Relaxed crystal structures

Sr16V7WO32 (P-1), relaxed in r2SCAN+U:
{"group": "P-1", "cell": {"a": 8.781, "b": 8.787, "c": 10.329, "alpha": 78.47, "beta": 78.34, "gamma": 76.35}, "sites": [["Sr", "2i", 0.0174, 0.0152, 0.675], ["Sr", "2i", 0.1098, 0.6099, 0.5731], ["Sr", "2i", 0.1293, 0.6487, 0.9259], ["Sr", "2i", 0.2355, 0.2331, 0.8214], ["Sr", "2i", 0.2611, 0.26, 0.186], ["Sr", "2i", 0.3517, 0.8703, 0.0734], ["Sr", "2i", 0.3905, 0.8899, 0.4263], ["Sr", "2i", 0.4819, 0.4808, 0.3318], ["V", "1a", 0, 0, 0], ["V", "2i", 0.1183, 0.6281, 0.2544], ["V", "2i", 0.2505, 0.2505, 0.4991], ["V", "2i", 0.3729, 0.8798, 0.7465], ["W", "1e", 0.5, 0.5, 0], ["O", "2i", 0.0104, 0.5055, 0.1681], ["O", "2i", 0.0594, 0.3139, 0.6275], ["O", "2i", 0.0603, 0.8176, 0.1219], ["O", "2i", 0.1208, 0.1206, 0.0794], ["O", "2i", 0.1306, 0.1309, 0.4197], ["O", "2i", 0.1894, 0.4331, 0.3779], ["O", "2i", 0.1925, 0.9363, 0.871], ["O", "2i", 0.2471, 0.7415, 0.3253], ["O", "2i", 0.2546, 0.7568, 0.6697], ["O", "2i", 0.3111, 0.0683, 0.6211], ["O", "2i", 0.3136, 0.5619, 0.1237], ["O", "2i", 0.3697, 0.3706, 0.5798], ["O", "2i", 0.3852, 0.3852, 0.923], ["O", "2i", 0.4385, 0.6847, 0.8769], ["O", "2i", 0.4431, 0.1856, 0.3715], ["O", "2i", 0.4934, 0.9965, 0.8292]]}

Sr16V7MoO32 (P-1), relaxed in r2SCAN+U:
{"group": "P-1", "cell": {"a": 8.732, "b": 8.774, "c": 10.321, "alpha": 79.5, "beta": 78.73, "gamma": 77.09}, "sites": [["Sr", "2i", 0.0164, 0.0183, 0.6769], ["Sr", "2i", 0.1076, 0.6082, 0.5718], ["Sr", "2i", 0.1382, 0.6439, 0.9273], ["Sr", "2i", 0.2318, 0.2334, 0.8205], ["Sr", "2i", 0.2643, 0.2649, 0.1799], ["Sr", "2i", 0.3558, 0.8617, 0.0729], ["Sr", "2i", 0.3916, 0.8925, 0.4284], ["Sr", "2i", 0.4827, 0.4835, 0.3253], ["V", "1a", 0, 0, 0], ["V", "2i", 0.1245, 0.6252, 0.2505], ["V", "2i", 0.2497, 0.251, 0.4994], ["V", "2i", 0.3741, 0.8778, 0.7478], ["Mo", "1e", 0.5, 0.5, 0], ["O", "2i", 0.0058, 0.5099, 0.1761], ["O", "2i", 0.063, 0.8113, 0.1254], ["O", "2i", 0.0684, 0.3112, 0.6206], ["O", "2i", 0.1186, 0.1188, 0.0811], ["O", "2i", 0.1315, 0.1308, 0.4187], ["O", "2i", 0.1835, 0.9396, 0.8777], ["O", "2i", 0.1865, 0.4392, 0.3747], ["O", "2i", 0.2359, 0.7427, 0.3303], ["O", "2i", 0.2599, 0.7615, 0.6736], ["O", "2i", 0.3091, 0.564, 0.1274], ["O", "2i", 0.3138, 0.0621, 0.6242], ["O", "2i", 0.3716, 0.3701, 0.5769], ["O", "2i", 0.3757, 0.3746, 0.9171], ["O", "2i", 0.4342, 0.1884, 0.3773], ["O", "2i", 0.435, 0.6911, 0.8731], ["O", "2i", 0.49, 0.989, 0.8263]]}

Sr16V7MoO32 (C2/m), relaxed in HSEsol:
{"group": "C2/m", "cell": {"a": 13.619, "b": 10.741, "c": 10.202, "beta": 104.63}, "sites": [["Sr", "4i", 0.0169, 0, 0.3253], ["Sr", "4i", 0.2346, 0, 0.1798], ["Sr", "4i", 0.2625, 0, 0.819], ["Sr", "4i", 0.4834, 0, 0.6723], ["Sr", "8j", 0.1104, 0.2451, 0.9262], ["Sr", "8j", 0.1406, 0.2498, 0.5727], ["V", "2a", 0, 0, 0], ["V", "4i", 0.2503, 0, 0.5006], ["V", "8j", 0.1257, 0.2481, 0.2518], ["Mo", "2b", 0, 0.5, 0], ["O", "4i", 0.1187, 0, 0.9206], ["O", "4i", 0.1317, 0, 0.5805], ["O", "4i", 0.3698, 0, 0.4223], ["O", "4i", 0.3805, 0, 0.08], ["O", "8j", 0.0077, 0.2494, 0.3285], ["O", "8j", 0.0627, 0.1245, 0.1252], ["O", "8j", 0.0625, 0.3744, 0.1248], ["O", "8j", 0.1868, 0.3755, 0.3736], ["O", "8j", 0.1892, 0.1238, 0.3781], ["O", "8j", 0.2428, 0.2496, 0.1718]]}

Sr16SnV7O32 (P-1), relaxed in r2SCAN+U:
{"group": "P-1", "cell": {"a": 8.738, "b": 8.773, "c": 10.339, "alpha": 79.88, "beta": 79.25, "gamma": 77.61}, "sites": [["Sr", "2i", 0.0198, 0.0185, 0.6734], ["Sr", "2i", 0.1086, 0.6075, 0.5714], ["Sr", "2i", 0.1477, 0.6371, 0.9275], ["Sr", "2i", 0.2358, 0.2347, 0.8172], ["Sr", "2i", 0.267, 0.2666, 0.1798], ["Sr", "2i", 0.3629, 0.8529, 0.0719], ["Sr", "2i", 0.3923, 0.8918, 0.4281], ["Sr", "2i", 0.4824, 0.482, 0.3234], ["Sn", "1a", 0, 0, 0], ["V", "1e", 0.5, 0.5, 0], ["V", "2i", 0.126, 0.6206, 0.2531], ["V", "2i", 0.25, 0.2492, 0.5003], ["V", "2i", 0.3787, 0.8738, 0.7477], ["O", "2i", 0.0102, 0.5088, 0.1747], ["O", "2i", 0.0656, 0.3125, 0.622], ["O", "2i", 0.0661, 0.8057, 0.1286], ["O", "2i", 0.1227, 0.1235, 0.0817], ["O", "2i", 0.1272, 0.1298, 0.4227], ["O", "2i", 0.1861, 0.4369, 0.3763], ["O", "2i", 0.1954, 0.9341, 0.8702], ["O", "2i", 0.2407, 0.7369, 0.3273], ["O", "2i", 0.2676, 0.7569, 0.6685], ["O", "2i", 0.3151, 0.0606, 0.624], ["O", "2i", 0.3169, 0.5592, 0.1225], ["O", "2i", 0.3683, 0.3695, 0.5816], ["O", "2i", 0.381, 0.3804, 0.9188], ["O", "2i", 0.4295, 0.1895, 0.38], ["O", "2i", 0.4393, 0.6874, 0.8739], ["O", "2i", 0.4969, 0.9887, 0.8223]]}

Sr16SnV7O32 (C2/m), relaxed in HSEsol:
{"group": "C2/m", "cell": {"a": 13.479, "b": 10.862, "c": 10.222, "beta": 103.35}, "sites": [["Sr", "4i", 0.0189, 0, 0.3265], ["Sr", "4i", 0.2353, 0, 0.1825], ["Sr", "4i", 0.2671, 0, 0.8198], ["Sr", "4i", 0.4819, 0, 0.6764], ["Sr", "8j", 0.1077, 0.2552, 0.9278], ["Sr", "8j", 0.1421, 0.2504, 0.5716], ["Sn", "2a", 0, 0, 0], ["V", "2b", 0, 0.5, 0], ["V", "4i", 0.2494, 0, 0.4992], ["V", "8j", 0.1265, 0.2525, 0.2527], ["O", "4i", 0.1233, 0, 0.918], ["O", "4i", 0.1289, 0, 0.5774], ["O", "4i", 0.3689, 0, 0.4189], ["O", "4i", 0.3809, 0, 0.0812], ["O", "8j", 0.0123, 0.2535, 0.3292], ["O", "8j", 0.0624, 0.3774, 0.1238], ["O", "8j", 0.0645, 0.1307, 0.1294], ["O", "8j", 0.1886, 0.1249, 0.3772], ["O", "8j", 0.1896, 0.3772, 0.3783], ["O", "8j", 0.2412, 0.2522, 0.1765]]}

Sr16RuV7O32 (C2/m), relaxed in r2SCAN+U:
{"group": "C2/m", "cell": {"a": 13.657, "b": 10.901, "c": 10.307, "beta": 103.83}, "sites": [["Sr", "4i", 0.0172, 0, 0.3224], ["Sr", "4i", 0.2333, 0, 0.1795], ["Sr", "4i", 0.2687, 0, 0.8239], ["Sr", "4i", 0.4838, 0, 0.6794], ["Sr", "8j", 0.1084, 0.2531, 0.928], ["Sr", "8j", 0.1417, 0.2499, 0.5724], ["Ru", "2a", 0, 0, 0], ["V", "2b", 0, 0.5, 0], ["V", "4i", 0.2487, 0, 0.4977], ["V", "8j", 0.1255, 0.252, 0.2512], ["O", "4i", 0.118, 0, 0.922], ["O", "4i", 0.1383, 0, 0.583], ["O", "4i", 0.3673, 0, 0.4302], ["O", "4i", 0.3832, 0, 0.0787], ["O", "8j", 0.0051, 0.2494, 0.33], ["O", "8j", 0.0626, 0.3757, 0.1249], ["O", "8j", 0.0644, 0.1281, 0.1299], ["O", "8j", 0.1853, 0.3714, 0.3706], ["O", "8j", 0.1882, 0.1238, 0.3773], ["O", "8j", 0.2445, 0.2488, 0.1702]]}

Sr16MnV7O32 (C2/m), relaxed in r2SCAN+U:
{"group": "C2/m", "cell": {"a": 13.672, "b": 10.87, "c": 10.29, "beta": 104.13}, "sites": [["Sr", "4i", 0.0165, 0, 0.3208], ["Sr", "4i", 0.2325, 0, 0.1775], ["Sr", "4i", 0.2659, 0, 0.8247], ["Sr", "4i", 0.4844, 0, 0.6784], ["Sr", "8j", 0.1088, 0.2498, 0.9271], ["Sr", "8j", 0.1412, 0.2504, 0.5721], ["Mn", "2a", 0, 0, 0], ["V", "2b", 0, 0.5, 0], ["V", "4i", 0.2498, 0, 0.5005], ["V", "8j", 0.1257, 0.2495, 0.2511], ["O", "4i", 0.1157, 0, 0.923], ["O", "4i", 0.1369, 0, 0.581], ["O", "4i", 0.3665, 0, 0.4286], ["O", "4i", 0.3829, 0, 0.0791], ["O", "8j", 0.006, 0.252, 0.3315], ["O", "8j", 0.0608, 0.3795, 0.121], ["O", "8j", 0.0654, 0.1328, 0.1311], ["O", "8j", 0.1855, 0.3742, 0.3701], ["O", "8j", 0.188, 0.1248, 0.3768], ["O", "8j", 0.2456, 0.2514, 0.1719]]}

Sr16GeV7O32 (P-1), relaxed in r2SCAN+U:
{"group": "P-1", "cell": {"a": 8.71, "b": 8.719, "c": 10.278, "alpha": 79.4, "beta": 79.24, "gamma": 77.35}, "sites": [["Sr", "2i", 0.0176, 0.0181, 0.6779], ["Sr", "2i", 0.1085, 0.6075, 0.5722], ["Sr", "2i", 0.1437, 0.6416, 0.9292], ["Sr", "2i", 0.2326, 0.233, 0.8211], ["Sr", "2i", 0.2647, 0.2668, 0.177], ["Sr", "2i", 0.357, 0.8567, 0.0721], ["Sr", "2i", 0.3916, 0.8924, 0.4283], ["Sr", "2i", 0.4821, 0.4842, 0.3221], ["Ge", "1a", 0, 0, 0], ["V", "1e", 0.5, 0.5, 0], ["V", "2i", 0.126, 0.6238, 0.2499], ["V", "2i", 0.2497, 0.2506, 0.4993], ["V", "2i", 0.3748, 0.8763, 0.7493], ["O", "2i", 0.0046, 0.5123, 0.1748], ["O", "2i", 0.0608, 0.8162, 0.1231], ["O", "2i", 0.0685, 0.3107, 0.621], ["O", "2i", 0.1147, 0.1159, 0.0772], ["O", "2i", 0.13, 0.1307, 0.4185], ["O", "2i", 0.1861, 0.4392, 0.3745], ["O", "2i", 0.1869, 0.9367, 0.8774], ["O", "2i", 0.235, 0.7436, 0.329], ["O", "2i", 0.2652, 0.7552, 0.6749], ["O", "2i", 0.3102, 0.5637, 0.1257], ["O", "2i", 0.3146, 0.0601, 0.6252], ["O", "2i", 0.3713, 0.3689, 0.5792], ["O", "2i", 0.3801, 0.3787, 0.9207], ["O", "2i", 0.4326, 0.1891, 0.3772], ["O", "2i", 0.4399, 0.6815, 0.8784], ["O", "2i", 0.4949, 0.9837, 0.8276]]}

Sr16V7SiO32 (P-1), relaxed in r2SCAN+U:
{"group": "P-1", "cell": {"a": 8.673, "b": 8.71, "c": 10.246, "alpha": 79.45, "beta": 78.79, "gamma": 77.12}, "sites": [["Sr", "2i", 0.0157, 0.017, 0.6788], ["Sr", "2i", 0.1079, 0.6076, 0.5722], ["Sr", "2i", 0.1443, 0.6413, 0.929], ["Sr", "2i", 0.2343, 0.2354, 0.8245], ["Sr", "2i", 0.2675, 0.2686, 0.1778], ["Sr", "2i", 0.3582, 0.8556, 0.0716], ["Sr", "2i", 0.392, 0.8923, 0.4283], ["Sr", "2i", 0.482, 0.4832, 0.3206], ["V", "1a", 0, 0, 0], ["V", "2i", 0.1287, 0.6239, 0.2473], ["V", "2i", 0.2485, 0.25, 0.502], ["V", "2i", 0.3759, 0.8733, 0.751], ["Si", "1e", 0.5, 0.5, 0], ["O", "2i", 0.0077, 0.5106, 0.1734], ["O", "2i", 0.0638, 0.8114, 0.125], ["O", "2i", 0.0661, 0.3109, 0.6237], ["O", "2i", 0.1208, 0.1208, 0.0785], ["O", "2i", 0.13, 0.1295, 0.4214], ["O", "2i", 0.1842, 0.9375, 0.8782], ["O", "2i", 0.1869, 0.4381, 0.3752], ["O", "2i", 0.2399, 0.7406, 0.3274], ["O", "2i", 0.2619, 0.7565, 0.6764], ["O", "2i", 0.3138, 0.0594, 0.6274], ["O", "2i", 0.3207, 0.5597, 0.119], ["O", "2i", 0.3697, 0.3682, 0.5827], ["O", "2i", 0.3899, 0.3897, 0.9262], ["O", "2i", 0.4334, 0.1889, 0.3778], ["O", "2i", 0.4406, 0.6779, 0.882], ["O", "2i", 0.4902, 0.9868, 0.8293]]}

Sr2VO4 (P-1), relaxed in r2SCAN+U:
{"group": "P-1", "cell": {"a": 8.712, "b": 8.736, "c": 10.286, "alpha": 79.34, "beta": 78.91, "gamma": 77.1}, "sites": [["Sr", "2i", 0.0183, 0.0154, 0.6776], ["Sr", "2i", 0.1082, 0.6076, 0.5715], ["Sr", "2i", 0.1428, 0.6422, 0.9273], ["Sr", "2i", 0.2346, 0.232, 0.8219], ["Sr", "2i", 0.2677, 0.266, 0.1775], ["Sr", "2i", 0.358, 0.8585, 0.0711], ["Sr", "2i", 0.392, 0.8924, 0.4277], ["Sr", "2i", 0.4844, 0.4824, 0.322], ["V", "1a", 0, 0, 0], ["V", "1e", 0.5, 0.5, 0], ["V", "2i", 0.1249, 0.624, 0.2511], ["V", "2i", 0.2512, 0.2491, 0.4996], ["V", "2i", 0.3735, 0.8753, 0.7512], ["O", "2i", 0.0096, 0.5151, 0.1708], ["O", "2i", 0.066, 0.3114, 0.6229], ["O", "2i", 0.0612, 0.8176, 0.1213], ["O", "2i", 0.1192, 0.1204, 0.0798], ["O", "2i", 0.1285, 0.1315, 0.4208], ["O", "2i", 0.1859, 0.4399, 0.3742], ["O", "2i", 0.1893, 0.9365, 0.8741], ["O", "2i", 0.2376, 0.7432, 0.3228], ["O", "2i", 0.2635, 0.7574, 0.6695], ["O", "2i", 0.3138, 0.0611, 0.6247], ["O", "2i", 0.3158, 0.562, 0.1217], ["O", "2i", 0.369, 0.3699, 0.5804], ["O", "2i", 0.3807, 0.38, 0.9202], ["O", "2i", 0.4317, 0.1896, 0.3784], ["O", "2i", 0.4371, 0.6882, 0.8742], ["O", "2i", 0.4952, 0.9891, 0.8243]]}
